Relaxed point defects in AlNi3Fe2 (P4/mmm)

Each is one defect in a periodic cell, named by the atoms that it adds and removes. Nearby atoms may have rearranged, and its site needn't be the most stable one. Unless it was free, the lattice is the bulk crystal's, which may come from another functional.

One interstitial H atom (Al10Fe20HNi30, net moment 0.2 μB), relaxed in r2SCAN with the lattice free:
61
Lattice="-2.5873 5.1746 0 5.1746 2.5873 0 0 0 -20.5314" pbc="T T T"
Ni 1.303 1.301 -18.873
Ni -1.284 3.889 -18.878
Ni 1.303 3.888 -18.878
Ni 3.891 3.888 -18.878
Ni 1.303 6.476 -18.878
Fe 0.01 0.007 -17.132
Fe 0.01 2.595 -17.132
Fe 2.597 2.595 -17.132
Fe 0.01 5.182 -17.132
Fe 2.597 5.182 -17.133
Ni 1.303 1.301 -15.419
Ni -1.285 3.888 -15.422
Ni 1.305 3.889 -15.422
Ni 3.891 3.89 -15.422
Ni 1.304 6.475 -15.422
Fe 0.008 0.006 -13.709
Fe 0.008 2.597 -13.709
Fe 2.599 2.596 -13.709
Fe 0.011 5.18 -13.709
Fe 2.597 5.182 -13.709
Ni 1.303 1.301 -11.974
Ni -1.284 3.89 -11.961
Ni 1.304 3.887 -11.961
Ni 3.893 3.889 -11.961
Ni 1.302 6.475 -11.961
Al 0.01 0.009 -10.298
Al 0.011 2.594 -10.298
Al 2.597 2.594 -10.298
Al 0.009 5.182 -10.298
Al 2.597 5.182 -10.3
Ni 1.303 1.301 -8.637
Ni -1.284 3.884 -8.633
Ni 1.304 3.892 -8.633
Ni 3.887 3.889 -8.633
Ni 1.307 6.475 -8.633
H 1.303 1.301 -6.86
Fe -0.025 2.623 -6.866
Fe 2.626 2.629 -6.866
Fe 0.044 5.154 -6.866
Fe 2.597 5.182 -6.866
Fe 2.568 7.735 -6.866
Ni 1.303 1.301 -5.122
Ni -1.285 3.887 -5.133
Ni 1.305 3.89 -5.133
Ni 3.889 3.89 -5.133
Ni 1.305 6.474 -5.133
Fe 0.008 0.007 -3.418
Fe 0.009 2.597 -3.418
Fe 2.599 2.595 -3.418
Fe 0.01 5.18 -3.418
Fe 2.597 5.182 -3.419
Ni 1.303 1.301 -1.68
Ni -1.284 3.888 -1.672
Ni 1.304 3.889 -1.672
Ni 3.89 3.889 -1.672
Ni 1.304 6.476 -1.672
Al 0.01 0.009 -0.01
Al 0.011 2.594 -0.01
Al 2.597 2.594 -0.01
Al 0.009 5.183 -0.01
Al 2.597 5.182 -0.009
